Relaxed crystal structures

NbFeB (P-62m), relaxed in r2SCAN+rVV10:
{"group": "P-62m", "cell": {"a": 6.02, "c": 3.168}, "sites": [["Nb", "3f", 0.4094, 0, 0], ["Fe", "3g", 0.7571, 0, 0.5], ["B", "1a", 0, 0, 0], ["B", "2d", "1/3", "2/3", 0.5]]}

NbMnSi (P-62m), relaxed in r2SCAN+rVV10:
{"group": "P-62m", "cell": {"a": 6.483, "c": 3.529}, "sites": [["Nb", "3f", 0.4112, 0, 0], ["Mn", "3g", 0.7503, 0, 0.5], ["Si", "1a", 0, 0, 0], ["Si", "2d", "1/3", "2/3", 0.5]]}

Co2NbGa (Fm-3m), relaxed in r2SCAN+rVV10:
{"group": "Fm-3m", "cell": {"a": 5.907}, "sites": [["Co", "8c", 0.25, 0.25, 0.25], ["Nb", "4a", 0, 0, 0], ["Ga", "4b", 0.5, 0.5, 0.5]]}

Nb3Co4B7 (Cmcm), relaxed in r2SCAN+rVV10:
{"group": "Cmcm", "cell": {"a": 3.177, "b": 18.262, "c": 8.829}, "sites": [["Nb", "4c", 0, 0.1985, 0.25], ["Nb", "8f", 0, 0.0809, 0.555], ["Co", "4c", 0, 0.0418, 0.25], ["Co", "4c", 0, 0.3439, 0.25], ["Co", "8f", 0, 0.301, 0.5056], ["B", "4c", 0, 0.4549, 0.25], ["B", "8f", 0, 0.2102, 0.6447], ["B", "8f", 0, 0.39, 0.6476], ["B", "8f", 0, 0.4845, 0.5933]]}
